Relaxed crystal structures

HgAlSiSb3 (P4/nmm), relaxed in r2SCAN+rVV10:
{"group": "P4/nmm", "origin": 2, "cell": {"a": 4.111, "c": 17.339}, "sites": [["Hg", "2c", 0.25, 0.25, 0.0121], ["Al", "2c", 0.25, 0.25, 0.1677], ["Si", "2c", 0.25, 0.25, 0.6715], ["Sb", "2c", 0.25, 0.25, 0.3326], ["Sb", "2c", 0.25, 0.25, 0.5054], ["Sb", "2c", 0.25, 0.25, 0.8278]]}

HgAlSiSb3 (C2221), relaxed in r2SCAN+rVV10:
{"group": "C222_1", "cell": {"a": 6.271, "b": 18.195, "c": 6.204}, "sites": [["Hg", "4b", 0, 0.9103, 0.25], ["Al", "4b", 0, 0.2542, 0.25], ["Si", "4b", 0, 0.5799, 0.25], ["Sb", "4a", 0.2621, 0, 0], ["Sb", "8c", 0.7369, 0.8321, 0.9741]]}

HgAlSiSb3 (P3m1), relaxed in r2SCAN+rVV10:
{"group": "P3m1", "cell": {"a": 4.214, "c": 140.333}, "sites": [["Sb", "1a", 0, 0, 0], ["Al", "1b", "1/3", "2/3", 0.0067], ["Sb", "1b", "1/3", "2/3", 0.0257], ["Al", "1c", "2/3", "1/3", 0.0325], ["Sb", "1c", "2/3", "1/3", 0.0515], ["Al", "1a", 0, 0, 0.0583], ["Sb", "1a", 0, 0, 0.0773], ["Al", "1b", "1/3", "2/3", 0.0841], ["Sb", "1b", "1/3", "2/3", 0.1031], ["Al", "1c", "2/3", "1/3", 0.1099], ["Sb", "1c", "2/3", "1/3", 0.1289], ["Al", "1a", 0, 0, 0.1357], ["Sb", "1a", 0, 0, 0.1547], ["Al", "1b", "1/3", "2/3", 0.1615], ["Sb", "1b", "1/3", "2/3", 0.1805], ["Al", "1c", "2/3", "1/3", 0.1873], ["Sb", "1c", "2/3", "1/3", 0.2063], ["Al", "1a", 0, 0, 0.2132], ["Sb", "1a", 0, 0, 0.2321], ["Al", "1b", "1/3", "2/3", 0.239], ["Sb", "1b", "1/3", "2/3", 0.2579], ["Al", "1c", "2/3", "1/3", 0.2648], ["Sb", "1c", "2/3", "1/3", 0.2837], ["Al", "1a", 0, 0, 0.2907], ["Sb", "1a", 0, 0, 0.3095], ["Al", "1b", "1/3", "2/3", 0.3167], ["Si", "1b", "1/3", "2/3", 0.3343], ["Si", "1c", "2/3", "1/3", 0.339], ["Si", "1c", "2/3", "1/3", 0.3559], ["Si", "1a", 0, 0, 0.3607], ["Si", "1a", 0, 0, 0.3775], ["Si", "1b", "1/3", "2/3", 0.3823], ["Si", "1b", "1/3", "2/3", 0.3991], ["Si", "1c", "2/3", "1/3", 0.404], ["Si", "1c", "2/3", "1/3", 0.4208], ["Si", "1a", 0, 0, 0.4256], ["Si", "1a", 0, 0, 0.4424], ["Si", "1b", "1/3", "2/3", 0.4471], ["Si", "1b", "1/3", "2/3", 0.4638], ["Sb", "1c", "2/3", "1/3", 0.4718], ["Sb", "1b", "1/3", "2/3", 0.4927], ["Sb", "1a", 0, 0, 0.5038], ["Sb", "1c", "2/3", "1/3", 0.5209], ["Sb", "1b", "1/3", "2/3", 0.5319], ["Sb", "1a", 0, 0, 0.5488], ["Sb", "1c", "2/3", "1/3", 0.5599], ["Sb", "1b", "1/3", "2/3", 0.5766], ["Sb", "1a", 0, 0, 0.5878], ["Sb", "1c", "2/3", "1/3", 0.6045], ["Sb", "1b", "1/3", "2/3", 0.6156], ["Sb", "1a", 0, 0, 0.6324], ["Sb", "1c", "2/3", "1/3", 0.6435], ["Sb", "1b", "1/3", "2/3", 0.6603], ["Sb", "1a", 0, 0, 0.6714], ["Sb", "1c", "2/3", "1/3", 0.6882], ["Sb", "1b", "1/3", "2/3", 0.6993], ["Sb", "1a", 0, 0, 0.7159], ["Sb", "1c", "2/3", "1/3", 0.7271], ["Sb", "1b", "1/3", "2/3", 0.7436], ["Sb", "1a", 0, 0, 0.755], ["Sb", "1c", "2/3", "1/3", 0.7712], ["Sb", "1b", "1/3", "2/3", 0.7828], ["Sb", "1a", 0, 0, 0.7981], ["Sb", "1c", "2/3", "1/3", 0.8103], ["Sb", "1b", "1/3", "2/3", 0.8242], ["Hg", "1a", 0, 0, 0.8357], ["Hg", "1c", "2/3", "1/3", 0.8476], ["Hg", "1b", "1/3", "2/3", 0.8597], ["Hg", "1a", 0, 0, 0.8719], ["Hg", "1c", "2/3", "1/3", 0.884], ["Hg", "1b", "1/3", "2/3", 0.8961], ["Hg", "1a", 0, 0, 0.9083], ["Hg", "1c", "2/3", "1/3", 0.9203], ["Hg", "1b", "1/3", "2/3", 0.9325], ["Hg", "1a", 0, 0, 0.9447], ["Hg", "1c", "2/3", "1/3", 0.9567], ["Hg", "1b", "1/3", "2/3", 0.969], ["Hg", "1a", 0, 0, 0.9801]]}

HgAlSiSb3 (Pm), relaxed in r2SCAN+rVV10:
{"group": "Pm", "cell": {"a": 6.284, "b": 4.195, "c": 76.039, "beta": 87.85}, "sites": [["Al", "1a", 0, 0, 0], ["Sb", "1b", 0.2606, 0.5, -0.0027], ["Al", "1b", 0.4737, 0.5, 0.0273], ["Sb", "1a", 0.7345, 0, 0.0285], ["Al", "1a", -0.0349, 0, 0.0571], ["Sb", "1b", 0.2219, 0.5, 0.0565], ["Al", "1b", 0.4523, 0.5, 0.0853], ["Sb", "1a", 0.7079, 0, 0.0857], ["Al", "1a", -0.0604, 0, 0.1143], ["Sb", "1b", 0.1955, 0.5, 0.1141], ["Al", "1b", 0.4265, 0.5, 0.1427], ["Sb", "1a", 0.6821, 0, 0.1429], ["Al", "1a", -0.0866, 0, 0.1715], ["Sb", "1b", 0.1691, 0.5, 0.1714], ["Al", "1b", 0.4003, 0.5, 0.2001], ["Sb", "1a", 0.6559, 0, 0.2002], ["Al", "1a", -0.1127, 0, 0.2288], ["Sb", "1b", 0.1428, 0.5, 0.2287], ["Al", "1b", 0.3748, 0.5, 0.2573], ["Sb", "1a", 0.6293, 0, 0.2575], ["Al", "1a", -0.1348, 0, 0.2859], ["Sb", "1b", 0.1158, 0.5, 0.2858], ["Al", "1b", 0.3368, 0.5, 0.3147], ["Sb", "1a", 0.5963, 0, 0.3137], ["Si", "1b", 0.1969, 0.5, 0.3452], ["Si", "1a", 0.6901, 0, 0.3467], ["Si", "1b", 0.5361, 0.5, 0.3566], ["Si", "1a", 0.0416, 0, 0.3549], ["Si", "1b", 0.5286, 0.5, 0.3872], ["Si", "1a", 0.0228, 0, 0.3862], ["Si", "1b", -0.1256, 0.5, 0.397], ["Si", "1a", 0.3693, 0, 0.3957], ["Si", "1b", -0.138, 0.5, 0.4284], ["Si", "1a", 0.3576, 0, 0.4263], ["Si", "1b", 0.2146, 0.5, 0.4369], ["Si", "1a", 0.698, 0, 0.4369], ["Sb", "1b", 0.284, 0.5, 0.4707], ["Sb", "1a", 0.6047, 0, 0.4707], ["Hg", "1b", -0.1536, 0.5, 0.4969], ["Hg", "1a", 0.1094, 0, 0.5142], ["Hg", "1a", 0.5737, 0, 0.5177], ["Hg", "1b", 0.1464, 0.5, 0.543], ["Hg", "1b", 0.6493, 0.5, 0.545], ["Hg", "1a", 0.3672, 0, 0.5673], ["Hg", "1a", 0.8748, 0, 0.5668], ["Hg", "1b", 0.9146, 0.5, 0.5943], ["Hg", "1b", 0.4224, 0.5, 0.5947], ["Hg", "1a", 0.1397, 0, 0.6166], ["Hg", "1a", 0.6398, 0, 0.6186], ["Hg", "1b", 0.6926, 0.5, 0.6458], ["Sb", "1b", 1.1753, 0.5, 0.6474], ["Sb", "1a", 1.1548, 0, 0.6736], ["Sb", "1a", 0.6147, 0, 0.6776], ["Sb", "1b", 0.6162, 0.5, 0.7039], ["Sb", "1b", 1.0769, 0.5, 0.7079], ["Sb", "1a", 1.0731, 0, 0.7343], ["Sb", "1a", 0.5346, 0, 0.7386], ["Sb", "1b", 0.5324, 0.5, 0.7648], ["Sb", "1b", 0.9942, 0.5, 0.7691], ["Sb", "1a", 0.991, 0, 0.7954], ["Sb", "1a", 0.4534, 0, 0.7998], ["Sb", "1b", 0.4507, 0.5, 0.826], ["Sb", "1b", 0.9128, 0.5, 0.8304], ["Sb", "1a", 0.9075, 0, 0.8566], ["Sb", "1a", 0.37, 0, 0.8611], ["Sb", "1b", 0.3649, 0.5, 0.8873], ["Sb", "1b", 0.8276, 0.5, 0.8916], ["Sb", "1a", 0.8162, 0, 0.9179], ["Sb", "1a", 0.2772, 0, 0.9228], ["Sb", "1b", 0.2741, 0.5, 0.9489], ["Sb", "1b", 0.7351, 0.5, 0.9528], ["Sb", "1a", 0.6646, 0, 0.978]]}

HgAlSiSb3 (P3m1), relaxed in r2SCAN+rVV10:
{"group": "P3m1", "cell": {"a": 4.24, "c": 22.546}, "sites": [["Hg", "1b", "1/3", "2/3", 0], ["Hg", "1a", 0, 0, 0.0737], ["Sb", "1a", 0, 0, 0.203], ["Al", "1b", "1/3", "2/3", 0.2428], ["Sb", "1b", "1/3", "2/3", 0.3636], ["Al", "1c", "2/3", "1/3", 0.4035], ["Sb", "1c", "2/3", "1/3", 0.5241], ["Sb", "1a", 0, 0, 0.5911], ["Sb", "1b", "1/3", "2/3", 0.6955], ["Si", "1c", "2/3", "1/3", 0.7434], ["Si", "1c", "2/3", "1/3", 0.8465], ["Sb", "1a", 0, 0, 0.8959]]}

HgAlSiSb3 (Pm), relaxed in r2SCAN+rVV10:
{"group": "Pm", "cell": {"a": 6.293, "b": 4.206, "c": 82.125, "beta": 89.52}, "sites": [["Si", "1a", 0.005, 0, 0.0005], ["Sb", "1b", 0.2527, 0.5, -0.0037], ["Al", "1b", 0.4859, 0.5, 0.0238], ["Sb", "1a", 0.7483, 0, 0.0256], ["Al", "1a", -0.0029, 0, 0.0519], ["Sb", "1b", 0.2527, 0.5, 0.0512], ["Al", "1b", 0.4927, 0.5, 0.0779], ["Sb", "1a", 0.7476, 0, 0.0782], ["Al", "1a", -0.0098, 0, 0.1046], ["Sb", "1b", 0.2452, 0.5, 0.1044], ["Al", "1b", 0.4872, 0.5, 0.131], ["Sb", "1a", 0.7422, 0, 0.131], ["Al", "1a", -0.0156, 0, 0.1575], ["Sb", "1b", 0.2394, 0.5, 0.1574], ["Al", "1b", 0.4816, 0.5, 0.1839], ["Sb", "1a", 0.7366, 0, 0.184], ["Al", "1a", -0.0213, 0, 0.2105], ["Sb", "1b", 0.2337, 0.5, 0.2104], ["Al", "1b", 0.4759, 0.5, 0.2369], ["Sb", "1a", 0.7309, 0, 0.2369], ["Al", "1a", -0.0269, 0, 0.2635], ["Sb", "1b", 0.228, 0.5, 0.2633], ["Al", "1b", 0.4708, 0.5, 0.2898], ["Sb", "1a", 0.7248, 0, 0.2899], ["Al", "1a", -0.0286, 0, 0.3162], ["Sb", "1b", 0.2213, 0.5, 0.316], ["Al", "1b", 0.4534, 0.5, 0.3428], ["Sb", "1a", 0.7118, 0, 0.3418], ["Si", "1b", 0.3242, 0.5, 0.371], ["Si", "1a", 0.8182, 0, 0.3723], ["Si", "1b", 0.6681, 0.5, 0.3814], ["Si", "1a", 0.1725, 0, 0.38], ["Si", "1b", 0.671, 0.5, 0.4097], ["Si", "1a", 0.1646, 0, 0.4089], ["Si", "1b", 0.0196, 0.5, 0.4189], ["Si", "1a", 0.5154, 0, 0.4175], ["Si", "1b", 0.0174, 0.5, 0.448], ["Si", "1a", 0.5151, 0, 0.4458], ["Si", "1b", 0.3742, 0.5, 0.4554], ["Si", "1a", 0.8573, 0, 0.4561], ["Sb", "1b", 0.4576, 0.5, 0.4867], ["Sb", "1a", 0.777, 0, 0.4873], ["Hg", "1a", 0.2075, 0, 0.5114], ["Hg", "1b", 0.9305, 0.5, 0.5269], ["Hg", "1b", 0.4666, 0.5, 0.5304], ["Hg", "1a", 0.9083, 0, 0.5538], ["Hg", "1a", 0.4018, 0, 0.556], ["Hg", "1b", 0.6511, 0.5, 0.576], ["Hg", "1b", 0.1435, 0.5, 0.5765], ["Hg", "1a", 0.2552, 0, 0.6014], ["Hg", "1a", 0.7455, 0, 0.6007], ["Hg", "1b", 0.9386, 0.5, 0.6223], ["Hg", "1b", 0.4455, 0.5, 0.6245], ["Hg", "1a", 0.1069, 0, 0.6451], ["Hg", "1a", 0.6035, 0, 0.6471], ["Sb", "1b", 0.6609, 0.5, 0.6719], ["Sb", "1b", 1.1136, 0.5, 0.674], ["Sb", "1a", 0.1403, 0, 0.6986], ["Sb", "1a", 0.6021, 0, 0.7001], ["Sb", "1b", 0.6144, 0.5, 0.7258], ["Sb", "1b", 1.0697, 0.5, 0.7292], ["Sb", "1a", 1.0878, 0, 0.7538], ["Sb", "1a", 0.5484, 0, 0.7565], ["Sb", "1b", 0.5583, 0.5, 0.7813], ["Sb", "1b", 1.0167, 0.5, 0.7851], ["Sb", "1a", 1.0284, 0, 0.8096], ["Sb", "1a", 0.4895, 0, 0.813], ["Sb", "1b", 0.4988, 0.5, 0.8374], ["Sb", "1b", 0.9601, 0.5, 0.8414], ["Sb", "1a", 0.9692, 0, 0.8657], ["Sb", "1a", 0.4321, 0, 0.8694], ["Sb", "1b", 0.4388, 0.5, 0.8937], ["Sb", "1b", 0.9007, 0.5, 0.898], ["Sb", "1a", 0.906, 0, 0.9222], ["Sb", "1a", 0.369, 0, 0.9256], ["Sb", "1b", 0.3616, 0.5, 0.9496], ["Sb", "1b", 0.8147, 0.5, 0.9565], ["Sb", "1a", 0.701, 0, 0.979]]}

HgAlSiSb3 (C2221), relaxed in r2SCAN+rVV10:
{"group": "C222_1", "cell": {"a": 6.232, "b": 54.599, "c": 6.254}, "sites": [["Hg", "4b", 0, 0.0265, 0.25], ["Hg", "4b", 0, 0.5838, 0.25], ["Hg", "4b", 0, 0.8055, 0.25], ["Al", "4b", 0, 0.1398, 0.25], ["Al", "4b", 0, 0.2502, 0.25], ["Al", "4b", 0, 0.3617, 0.25], ["Si", "4b", 0, 0.4713, 0.25], ["Si", "4b", 0, 0.6945, 0.25], ["Si", "4b", 0, 0.9166, 0.25], ["Sb", "4a", 0.7181, 0, 0], ["Sb", "8c", 0.2303, 0.1116, 0.51], ["Sb", "8c", 0.2335, 0.3335, 0.5119], ["Sb", "8c", 0.2368, 0.2774, 0.9847], ["Sb", "8c", 0.2446, 0.0556, 0.9799]]}
